Relaxed structures from a DFT study of an O vacancy near the interface of amorphous Al2O3 on amorphous InGaZnO4

They can include metastable forms and reference structures, such as a clean host or a free molecule. Learned potentials proposed many of the starting structures, and made any amorphous part.

A periodic cell (Al52Ga20In20O157Zn20), relaxed in r2SCAN:
269
Lattice="11 0 0 0 11 0 0 0 25.6374" pbc="T T T"
O 7.582 9.48 0.218
O 0.286 9.913 0.241
Ga 8.303 3.753 0.317
In 2.574 3.944 0.497
Zn 6.947 0.249 0.678
Zn 3.558 0.536 0.68
O 5.713 7.183 0.659
Ga 5.696 5.296 1.082
O 8.97 5.33 1.099
In 3.582 7.51 1.08
O 1.394 7.715 1.132
In 9.418 9.085 1.056
O 5.849 3.222 1.176
In 10.952 6.14 1.174
O 3.841 5.383 1.309
O 3.083 2.198 1.64
O 9.086 2.663 1.61
Zn 10.99 2.885 1.644
O 3.35 9.802 1.585
O 0.408 0.964 1.743
Zn 1.473 9.637 1.846
O 0.933 4.465 2.181
O 5.822 0.279 2.34
O 9.646 7.538 2.538
O 8.803 10.592 2.467
Ga 5.807 2.109 2.576
O 6.394 5.546 2.869
Zn 8.448 5.808 2.962
Ga 10.375 0.295 3.096
O 4.3 7.689 3.09
Ga 2.844 2.018 3.437
Zn 8.858 2.87 3.515
O 0.406 9.72 3.499
In 4.28 9.87 3.482
O 1.055 6.711 3.702
O 7.17 2.072 3.82
O 4.598 2.671 3.89
Zn 4.992 4.683 3.985
Ga 1.338 4.866 3.973
Ga 10.737 7.974 3.977
O 2.903 0.345 4.136
In 7.386 10.911 4.136
O 9.351 4.547 4.262
Zn 2.876 7.112 4.277
In 6.034 7.312 4.3
O 1.632 2.998 4.365
O 6.036 9.377 4.449
O 10.108 1.461 4.492
O 3.205 5.18 4.563
O 7.929 6.888 5.011
Zn 1.609 10.183 5.04
O 2.964 8.827 5.129
Ga 5.702 2.409 5.513
O 6.172 4.213 5.535
O 8.77 10.059 5.493
Zn 0.115 2.952 5.666
O 10.653 8.116 5.776
O 6.572 0.876 5.939
O 0.845 4.905 5.894
In 8.276 4.979 5.973
O 5.052 6.816 6.128
In 2.784 4.041 6.383
In 9.766 0.546 6.503
O 4.124 2.318 6.586
In 8.667 8.234 6.609
Zn 0.283 6.527 6.745
O 0.826 10.744 6.729
In 3.872 8.286 6.943
O 9.701 2.635 7.024
Zn 2.718 0.926 7.11
O 1.477 2.526 7.182
O 4.128 10.392 7.312
Zn 5.64 5.388 7.382
O 9.401 6.291 7.396
O 1.737 7.674 7.612
In 6.339 10.817 7.675
O 7.416 4.435 7.804
O 7.024 8.804 7.8
Ga 0.802 9.286 7.895
O 3.985 4.505 8.027
O 8.42 0.412 8.154
In 8.071 2.555 8.519
O 6.059 1.88 8.639
Ga 4.392 2.712 8.555
O 10.102 9.033 8.61
In 0.235 3.05 8.809
Zn 8.527 5.514 9.036
O 3.31 1.168 9.117
O 4.181 8.319 9.052
Ga 3.857 10.215 9.221
O 5.918 6.105 9.274
O 1.937 9.76 9.346
O 10.932 1.106 9.521
Zn 2.245 7.592 9.581
O 9.428 3.807 9.651
In 6.294 8.142 9.661
O 5.677 10.394 9.81
O 1.689 3.893 10.013
In 9.337 10.934 10.011
Zn 1.629 0.516 10.113
Ga 9.981 7.897 10.131
O 8.311 7.065 10.231
Ga 4.691 5.278 10.35
O 4.535 3.413 10.381
O 0.481 6.917 10.377
Zn 6.088 1.274 10.551
O 8.042 1.516 10.588
O 3.197 6.401 10.763
Ga 2.88 3.002 11.197
O 9.756 9.366 11.297
In 1.209 5.323 11.602
O 2.173 1.395 11.695
In 9.176 2.849 11.73
O 3.381 9.36 11.808
O 5.893 8.485 11.939
O 5.434 5.923 12.025
Zn 7.527 6.278 11.975
Ga 4.22 7.503 11.971
O 5.205 1.219 12.235
O 10.951 3.672 12.254
O 8.104 4.53 12.403
Zn 4.997 10.325 12.366
O 2.846 4.233 12.538
O 10.11 1.055 12.744
Ga 0.929 1.27 13.03
Ga 9.797 8.942 13.1
O 8.305 7.753 13.21
Ga 2.284 9.123 13.304
Zn 4.367 4.882 13.447
O 0.544 8.279 13.407
O 3.241 7.359 13.495
O 0.587 5.612 13.641
Ga 5.935 2.005 13.689
Ga 6.692 8.453 13.743
O 7.791 2.173 13.762
O 1.525 10.755 13.897
O 5.866 3.805 14.033
Al 0.053 3.995 14.041
O 6.258 10.21 14.048
Al 7.732 4.054 14.062
O 0.984 2.517 14.335
Al 0.65 6.988 14.641
O 9.491 9.928 14.6
In 9.313 1.057 14.777
O 9.434 3.818 14.842
O 7.452 5.59 15.038
O 3.121 9.247 15.091
O 5.724 7.633 15.181
O 4.139 5.71 15.34
Al 3.645 7.52 15.305
O 5.338 1.449 15.396
O 10.211 7.239 15.611
Al 1.952 10.45 15.632
O 1.978 6.785 15.737
Al 6.195 10.914 15.671
O 3.084 3.412 15.828
Al 5.836 5.768 15.878
Al 8.643 6.494 16.034
Al 1.419 2.528 16.077
O 0.672 4.269 16.101
Al 2.467 5.063 16.078
Al 9.836 8.977 16.075
O 7.84 0.292 16.219
O 2.258 1.005 16.305
Al 4.618 2.785 16.406
O 8.183 8.24 16.366
O 0.482 9.671 16.368
O 10.54 1.872 16.469
Al 9.84 3.58 16.654
O 5.748 4.16 16.813
O 5.55 9.733 16.799
Al 6.505 8.169 16.935
O 8.079 2.788 17.228
O 8.912 5.152 17.196
O 3.952 7.673 17.284
Al 7.3 4.287 17.625
O 2.745 10.178 17.706
Al 7.906 1.133 17.768
Al 4.2 9.314 17.842
O 4.312 1.959 17.926
O 2.536 5.218 17.853
Al 2.651 1.066 18.139
O 1.546 2.584 18.062
Al 1.001 9.593 18.078
Al 2.741 6.882 18.334
O 10.317 3.518 18.492
O 10.191 9.095 18.546
O 6.489 0.526 18.642
Al 10.89 1.793 18.636
Al 1.164 4.313 18.624
O 1.386 7.96 18.568
O 6.746 8.467 18.714
O 0.871 0.21 18.833
O 9.327 0.814 18.759
O 0.127 5.757 18.871
Al 9.476 5.056 19.211
Al 7.227 6.782 19.173
O 7.463 4.767 19.318
Al 10.711 7.446 19.273
O 8.961 6.838 19.36
Al 5.13 1.521 19.466
O 4.562 9.348 19.631
Al 9.487 10.299 19.652
Al 6.384 9.967 19.791
O 3.351 0.902 19.883
O 3.466 6.743 19.947
O 1.872 4.255 20.341
O 0.446 1.923 20.447
O 6.009 2.808 20.449
O 5.957 6.391 20.365
O 7.998 10.163 20.504
Al 0.974 0.206 20.719
Al 4.847 7.767 20.743
Al 6.147 4.626 20.797
O 5.576 0.359 20.877
O 9.78 4.707 20.94
O 2.076 9.769 20.853
Al 3.765 10.486 20.942
O 0.125 7.479 21.002
Al 2.953 5.478 21.058
O 10.448 10.368 21.085
Al 1.299 3.007 21.474
O 6.203 8.782 21.46
O 4.38 4.569 21.631
Al 6.606 1.661 21.821
Al 0.067 5.785 21.817
Al 1.675 8.179 21.777
O 3.619 8.243 22.012
Al 7.596 9.615 22.137
O 1.836 6.281 22.165
O 8.274 2.34 22.254
O 7.195 4.854 22.302
Al 8.882 4.196 22.391
O 1.002 0.476 22.536
O 2.694 2.46 22.497
O 0.441 3.98 22.642
O 3.873 10.937 22.758
Al 4.144 3.371 22.919
Al 10.614 10.244 22.875
O 6.989 0.101 23.006
O 9.065 9.078 22.993
O 5.617 2.406 23.125
O 9.789 5.944 23.086
Al 2.473 0.857 23.308
O 0.774 8.861 23.278
O 5.031 6.43 23.604
Al 4.151 7.9 23.637
Al 6.587 5.755 23.714
Al 5.353 10.824 23.744
Al 9.284 7.464 23.767
Al 8.714 1.727 23.877
O 10.004 0.531 24.192
O 9.319 3.546 24.209
O 7.585 7.163 24.196
Al 0.105 3.937 24.337
O 5.365 9.118 24.252
O 4.062 3.475 24.686
O 2.834 8.041 24.767
O 2.154 0.535 24.968
Al 5.718 2.646 25.022
Al 1.051 8.393 25.016
O 6.699 4.603 25.099
O 5.201 0.811 25.226
O 7.508 1.952 25.182
O 0.997 5.153 25.219
O 10.272 7.664 25.231
Al 6.566 8.22 25.206
O 0.59 2.577 25.348
Al 0.449 0.744 25.509

A periodic cell (Al52Ga20In20O157Zn20, charge +1, net moment 1 μB), relaxed in r2SCAN:
269
Lattice="11 0 0 0 11 0 0 0 25.6374" pbc="T T T"
O 0.277 9.929 0.206
Ga 8.295 3.73 0.324
O 7.572 9.506 0.258
O 5.553 7.157 0.38
In 2.536 3.963 0.507
Zn 6.948 0.288 0.725
Zn 3.587 0.559 0.68
Ga 5.66 5.324 1.037
O 8.884 5.351 1.036
In 3.518 7.522 1.109
O 1.362 7.736 1.124
In 9.419 9.118 1.083
O 5.911 3.293 1.169
In 10.903 6.149 1.176
O 3.811 5.393 1.326
O 3.115 2.23 1.636
O 9.113 2.674 1.617
O 3.327 9.828 1.578
O 0.419 0.965 1.737
Zn 0.009 2.894 1.679
Zn 1.45 9.689 1.842
O 0.916 4.51 2.167
O 5.777 0.345 2.334
O 8.761 10.654 2.435
O 9.631 7.544 2.527
Ga 5.767 2.174 2.571
O 6.36 5.655 2.799
Zn 8.395 5.842 2.922
Ga 10.341 0.332 3.084
O 4.291 7.732 3.075
Ga 2.828 2.068 3.437
Zn 8.846 2.916 3.518
O 0.364 9.748 3.482
In 4.236 9.922 3.49
O 1.05 6.757 3.702
O 7.14 2.142 3.806
O 4.572 2.748 3.884
Zn 4.962 4.769 3.936
Ga 1.322 4.915 3.975
Ga 10.713 7.996 3.981
In 7.345 10.98 4.138
O 2.872 0.404 4.155
O 9.338 4.618 4.211
O 1.578 3.044 4.31
Zn 2.87 7.16 4.301
In 6.018 7.385 4.311
O 10.083 1.509 4.467
O 5.993 9.449 4.457
O 3.186 5.228 4.578
O 7.912 6.956 5
Zn 1.563 10.227 5.036
O 2.941 8.887 5.126
O 8.742 10.099 5.45
Ga 5.703 2.507 5.495
O 6.155 4.319 5.486
Zn 0.133 2.982 5.656
O 10.64 8.174 5.781
O 6.558 0.968 5.943
O 0.835 4.955 5.905
In 8.285 5.046 5.938
O 5.016 6.889 6.123
In 2.782 4.153 6.437
In 9.741 0.587 6.454
O 4.134 2.436 6.6
In 8.634 8.294 6.592
O 0.796 10.802 6.734
Zn 0.262 6.579 6.75
In 3.851 8.364 6.95
O 9.727 2.672 7.018
Zn 2.721 0.996 7.081
O 1.495 2.579 7.159
Zn 5.656 5.448 7.32
O 4.112 10.477 7.328
O 9.374 6.358 7.386
O 1.722 7.73 7.618
In 6.305 10.903 7.681
O 7.406 4.458 7.751
O 7.01 8.906 7.816
Ga 0.777 9.335 7.884
O 8.405 0.47 8.118
O 4.013 4.593 8.108
In 8.062 2.593 8.477
Ga 4.386 2.75 8.555
O 10.085 9.091 8.645
O 6.051 1.923 8.654
In 0.217 3.087 8.766
Zn 8.481 5.564 8.994
O 3.255 1.253 9.133
O 4.168 8.396 9.066
O 5.952 6.169 9.219
Ga 3.819 10.3 9.233
O 1.907 9.827 9.349
O 9.399 3.857 9.618
Zn 2.232 7.671 9.581
In 6.289 8.201 9.648
O 10.841 1.242 9.708
O 5.59 10.5 9.915
In 9.294 10.908 9.95
O 1.699 3.921 9.956
Zn 1.554 0.559 10.128
Ga 9.972 7.925 10.15
Ga 4.651 5.307 10.175
O 8.313 7.077 10.246
O 4.544 3.431 10.396
O 0.493 6.973 10.399
Zn 6.063 1.403 10.593
O 8.024 1.507 10.607
O 3.195 6.421 10.721
Ga 2.855 2.987 11.134
O 9.767 9.392 11.33
In 1.238 5.362 11.546
In 9.257 2.834 11.594
O 2.177 1.389 11.726
O 3.369 9.362 11.834
O 5.443 5.936 11.937
Zn 7.531 6.207 11.913
Ga 4.218 7.531 11.919
O 5.882 8.527 11.895
O 0.001 3.674 12.151
Zn 5.006 10.391 12.237
O 5.234 1.297 12.331
O 8.166 4.478 12.427
O 2.78 4.195 12.506
O 10.136 1.167 12.883
Ga 0.98 1.284 13.103
Ga 9.807 8.893 13.105
Zn 4.291 4.959 13.243
O 8.311 7.697 13.204
Ga 2.292 9.106 13.324
O 3.259 7.306 13.462
O 0.562 8.25 13.456
Ga 6.701 8.467 13.623
O 0.62 5.572 13.659
Ga 5.932 2.041 13.812
Al 0.08 3.949 13.887
O 1.535 10.744 13.947
O 7.759 2.208 13.997
O 5.84 3.918 14.097
Al 7.922 4.021 14.09
O 6.301 10.197 14.071
O 1.066 2.59 14.391
O 9.511 9.876 14.619
Al 0.679 6.941 14.666
In 9.333 1.004 14.842
O 9.582 3.858 14.875
O 5.71 7.566 15.001
O 7.504 5.481 15.148
O 3.142 9.193 15.109
O 4.12 5.636 15.3
Al 3.672 7.451 15.269
O 5.355 1.383 15.495
Al 5.775 5.146 15.458
O 10.241 7.183 15.659
Al 1.968 10.398 15.665
Al 6.268 10.849 15.699
O 2.013 6.73 15.75
O 3.11 3.362 15.929
Al 8.696 6.437 16.108
Al 9.859 8.927 16.084
Al 1.449 2.482 16.154
Al 2.523 5.035 16.159
O 7.889 0.209 16.291
O 2.292 0.946 16.363
O 8.185 8.178 16.395
O 0.514 9.607 16.416
O 10.588 1.832 16.486
Al 4.566 2.635 16.536
O 0.762 4.23 16.467
Al 6.421 7.994 16.573
Al 9.918 3.543 16.698
O 5.756 3.997 16.836
O 5.726 9.612 16.89
O 8.121 2.706 17.215
O 8.919 5.08 17.248
O 4.042 7.646 17.281
Al 7.323 4.176 17.62
O 6.614 6.575 17.583
Al 7.916 1.081 17.82
O 2.797 10.107 17.762
O 2.683 5.213 17.933
Al 4.282 9.28 17.858
O 4.263 1.88 18.062
Al 1.063 9.501 18.13
Al 2.63 0.959 18.238
O 1.571 2.49 18.158
Al 2.916 6.861 18.438
O 10.293 3.43 18.547
Al 1.205 4.285 18.506
O 1.477 7.861 18.616
O 10.261 9.008 18.573
O 6.48 0.535 18.721
Al 10.901 1.742 18.693
O 9.331 0.74 18.802
O 0.876 0.147 18.861
O 0.14 5.691 18.853
Al 9.536 4.963 19.231
Al 7.301 6.462 19.185
O 7.473 4.638 19.328
O 8.973 6.79 19.33
Al 10.759 7.363 19.268
Al 5.07 1.501 19.598
O 4.752 9.355 19.587
Al 9.507 10.201 19.641
O 3.374 0.716 19.999
Al 6.302 10.17 20.001
O 3.614 6.727 20.087
O 1.869 4.24 20.323
O 7.975 9.813 20.345
O 6.106 6.39 20.437
O 0.429 1.876 20.497
O 5.964 2.843 20.472
Al 0.918 0.164 20.75
Al 6.131 4.596 20.848
O 1.907 9.645 20.76
O 5.71 0.478 21.017
O 9.772 4.694 20.971
O 0.066 7.416 21.011
Al 3.612 10.189 21.023
Al 2.939 5.436 21.068
O 10.339 10.408 21.139
Al 4.992 7.542 21.212
Al 1.285 3.011 21.46
O 6.17 8.879 21.593
O 4.375 4.551 21.676
Al 6.661 1.772 21.843
Al 0.059 5.752 21.848
Al 1.581 8.135 21.78
O 3.577 8.487 21.996
O 8.298 2.4 22.245
O 1.851 6.303 22.158
Al 7.666 9.611 22.151
O 7.173 4.856 22.322
Al 8.87 4.234 22.444
O 1.044 0.365 22.542
O 2.668 2.435 22.481
O 0.479 4.009 22.651
O 3.893 10.942 22.75
Al 4.113 3.322 22.926
Al 10.607 10.231 22.924
O 7.15 0.152 23.037
O 5.096 6.759 23.021
O 9.086 9.06 23.025
O 5.602 2.377 23.141
O 9.76 5.932 23.104
Al 2.488 0.841 23.308
O 0.739 8.812 23.281
Al 6.501 5.854 23.641
Al 4.13 8.131 23.649
Al 5.419 10.961 23.699
Al 9.262 7.446 23.8
Al 8.689 1.699 23.859
O 10.02 0.555 24.179
O 9.325 3.55 24.208
O 7.534 7.213 24.166
Al 0.101 3.946 24.347
O 5.376 9.256 24.271
O 4.03 3.511 24.672
O 2.82 8.045 24.756
O 2.169 0.556 24.971
Al 5.717 2.729 25.028
O 6.537 4.665 24.987
Al 1.025 8.387 25.028
O 5.227 0.881 25.226
O 7.511 2.022 25.176
O 0.969 5.191 25.208
Al 6.556 8.304 25.192
O 10.239 7.669 25.253
O 0.613 2.6 25.356
Al 0.465 0.766 25.512

A periodic cell (Al52Ga20In20O157Zn20, charge +2), relaxed in r2SCAN:
269
Lattice="11 0 0 0 11 0 0 0 25.6374" pbc="T T T"
O 7.587 9.522 0.241
O 0.286 9.943 0.227
Ga 8.294 3.782 0.32
In 2.558 3.983 0.521
O 5.655 7.193 0.555
Zn 6.979 0.301 0.731
Zn 3.582 0.574 0.695
Ga 5.681 5.332 1.081
O 8.941 5.371 1.076
In 3.569 7.55 1.082
O 1.401 7.75 1.132
In 9.423 9.124 1.069
O 5.876 3.284 1.19
In 10.942 6.172 1.188
O 3.829 5.418 1.338
O 9.089 2.7 1.617
O 3.339 9.848 1.6
O 0.408 0.998 1.748
O 3.108 2.239 1.656
Zn 10.988 2.925 1.659
Zn 1.462 9.683 1.847
O 0.927 4.511 2.186
O 5.809 0.337 2.364
O 8.767 10.658 2.445
O 9.639 7.574 2.54
Ga 5.772 2.169 2.586
O 6.379 5.625 2.856
Zn 8.426 5.855 2.94
Ga 10.345 0.343 3.085
O 4.291 7.74 3.087
Ga 2.831 2.068 3.45
Zn 8.84 2.925 3.514
O 0.376 9.766 3.491
In 4.247 9.922 3.504
O 1.034 6.754 3.718
O 7.141 2.148 3.833
O 4.578 2.741 3.905
Zn 4.959 4.757 3.958
Ga 1.323 4.913 3.989
Ga 10.718 8.02 3.988
In 7.346 10.974 4.134
O 2.892 0.41 4.186
O 9.346 4.609 4.243
O 1.601 3.047 4.349
Zn 2.86 7.162 4.271
In 6.02 7.379 4.298
O 10.084 1.51 4.48
O 5.997 9.444 4.486
O 3.186 5.233 4.593
O 7.914 6.953 5.001
Zn 1.571 10.237 5.039
O 2.929 8.879 5.127
Ga 5.718 2.495 5.501
O 6.152 4.311 5.514
O 8.742 10.094 5.452
Zn 0.129 2.976 5.661
O 10.638 8.178 5.79
O 0.837 4.944 5.924
In 8.271 5.045 5.944
O 6.584 0.964 5.959
O 5.034 6.886 6.122
In 2.784 4.125 6.429
In 9.737 0.58 6.454
O 4.149 2.421 6.611
In 8.634 8.287 6.586
Zn 0.259 6.574 6.739
O 0.784 10.793 6.732
In 3.85 8.348 6.933
O 9.737 2.653 7.034
Zn 2.741 0.986 7.077
O 1.503 2.558 7.167
Zn 5.651 5.434 7.319
O 4.115 10.459 7.309
O 9.371 6.354 7.386
O 1.718 7.722 7.61
In 6.317 10.883 7.678
O 7.417 4.445 7.76
O 7.024 8.885 7.812
Ga 0.776 9.327 7.875
O 8.418 0.453 8.125
O 4.009 4.582 8.101
In 8.067 2.578 8.486
Ga 4.398 2.741 8.562
O 10.089 9.088 8.646
O 6.062 1.916 8.668
In 0.222 3.068 8.769
Zn 8.489 5.55 8.997
O 4.167 8.377 9.047
O 3.282 1.224 9.131
O 5.946 6.16 9.212
Ga 3.834 10.278 9.215
O 1.915 9.809 9.336
O 9.404 3.84 9.623
Zn 2.224 7.657 9.566
In 6.281 8.19 9.637
O 10.876 1.209 9.678
O 5.634 10.461 9.844
O 1.688 3.924 9.953
In 9.322 10.908 9.951
Zn 1.588 0.542 10.123
Ga 9.964 7.919 10.145
Ga 4.637 5.306 10.166
O 8.306 7.073 10.232
O 4.529 3.435 10.391
O 0.479 6.963 10.388
Zn 6.08 1.336 10.588
O 8.038 1.487 10.602
O 3.185 6.422 10.711
Ga 2.847 2.997 11.135
O 9.745 9.386 11.321
In 1.218 5.358 11.549
In 9.239 2.829 11.613
O 2.178 1.395 11.715
O 3.371 9.372 11.825
O 5.433 5.937 11.925
Zn 7.519 6.207 11.906
Ga 4.213 7.53 11.907
O 5.876 8.528 11.876
O 10.995 3.657 12.157
O 5.239 1.284 12.315
Zn 4.975 10.384 12.333
O 8.155 4.481 12.415
O 2.769 4.204 12.503
O 10.119 1.146 12.856
Ga 0.96 1.289 13.074
Ga 9.794 8.898 13.104
Zn 4.286 4.961 13.238
O 8.304 7.697 13.184
Ga 2.272 9.094 13.302
O 3.242 7.31 13.443
O 0.543 8.243 13.438
O 0.596 5.571 13.648
Ga 6.693 8.453 13.61
Ga 5.926 2.048 13.796
Al 0.071 3.944 13.897
O 1.514 10.739 13.905
O 7.756 2.206 13.963
O 5.842 3.921 14.085
Al 7.906 4.026 14.081
O 6.276 10.186 14.057
O 1.053 2.572 14.378
O 9.497 9.874 14.618
Al 0.657 6.939 14.659
In 9.325 1.005 14.831
O 9.561 3.851 14.865
O 5.7 7.56 14.981
O 7.495 5.489 15.136
O 3.118 9.194 15.088
O 4.106 5.626 15.271
Al 3.654 7.447 15.254
O 5.347 1.383 15.475
Al 5.767 5.15 15.455
Al 1.939 10.404 15.617
O 1.998 6.718 15.732
O 10.23 7.187 15.66
Al 6.257 10.85 15.686
O 3.099 3.341 15.907
Al 1.434 2.464 16.145
Al 2.503 5.012 16.123
Al 8.686 6.434 16.108
Al 9.845 8.932 16.095
O 7.876 0.211 16.282
O 2.278 0.923 16.359
O 0.743 4.216 16.426
O 8.172 8.177 16.382
O 0.506 9.618 16.397
O 10.572 1.825 16.464
Al 4.557 2.629 16.528
Al 6.416 7.991 16.553
Al 9.903 3.534 16.689
O 5.746 3.994 16.826
O 5.713 9.608 16.864
O 8.111 2.701 17.214
O 8.9 5.072 17.244
O 4.007 7.639 17.225
Al 7.307 4.165 17.627
O 6.593 6.58 17.574
Al 7.915 1.075 17.818
Al 4.277 9.256 17.826
O 2.808 10.104 17.805
O 2.657 5.196 17.893
O 4.259 1.873 18.056
O 1.563 2.485 18.143
Al 1.051 9.519 18.11
Al 2.627 0.949 18.235
Al 2.847 6.858 18.354
O 10.294 3.433 18.537
Al 1.192 4.283 18.502
O 10.232 9.025 18.546
O 1.436 7.875 18.578
O 6.476 0.528 18.725
Al 10.902 1.748 18.711
O 9.332 0.753 18.804
O 0.128 5.699 18.834
O 0.872 0.147 18.87
Al 9.528 4.968 19.223
Al 7.281 6.457 19.179
Al 10.734 7.374 19.248
O 7.45 4.641 19.332
O 8.954 6.792 19.315
O 4.838 9.213 19.549
Al 5.064 1.51 19.601
Al 9.52 10.218 19.649
O 3.371 0.712 20.001
O 3.566 6.753 19.989
Al 6.324 10.176 19.998
O 1.869 4.264 20.311
O 6.059 6.411 20.415
O 7.993 9.863 20.374
O 0.451 1.892 20.5
O 5.964 2.828 20.496
Al 0.939 0.178 20.762
O 1.944 9.667 20.802
Al 6.107 4.61 20.871
Al 4.937 7.733 20.851
O 5.641 0.443 21.01
O 9.77 4.7 20.963
Al 2.95 5.475 21.037
O 0.059 7.433 20.991
Al 3.622 10.267 21.119
O 10.37 10.408 21.139
Al 1.306 3.036 21.461
O 4.365 4.57 21.646
O 6.189 8.852 21.571
Al 0.062 5.766 21.833
Al 1.567 8.15 21.774
Al 6.638 1.742 21.879
O 3.65 8.468 21.959
O 1.859 6.333 22.132
Al 7.655 9.601 22.167
O 8.288 2.39 22.264
O 7.177 4.868 22.328
Al 8.867 4.234 22.432
O 2.684 2.469 22.497
O 1.051 0.396 22.558
O 0.49 4.032 22.647
O 3.88 10.961 22.815
Al 4.123 3.377 22.945
Al 10.611 10.25 22.93
O 7.09 0.136 23.024
O 9.09 9.077 23.036
O 9.781 5.945 23.102
O 5.607 2.423 23.16
Al 2.48 0.89 23.345
O 5.049 6.591 23.332
O 0.742 8.828 23.281
Al 4.163 8.043 23.616
Al 6.542 5.827 23.698
Al 9.286 7.458 23.806
Al 5.408 10.908 23.757
Al 8.719 1.745 23.887
O 10.024 0.568 24.195
O 9.332 3.572 24.209
O 7.573 7.202 24.2
Al 0.113 3.978 24.345
O 5.383 9.205 24.277
O 4.048 3.524 24.699
O 2.841 8.084 24.743
O 2.162 0.585 25.001
Al 5.723 2.712 25.047
Al 1.052 8.405 25.027
O 6.64 4.651 25.066
O 7.519 2.012 25.191
O 0.995 5.203 25.222
Al 6.573 8.282 25.212
O 5.231 0.87 25.253
O 10.27 7.68 25.259
O 0.6 2.621 25.357
Al 0.457 0.785 25.528
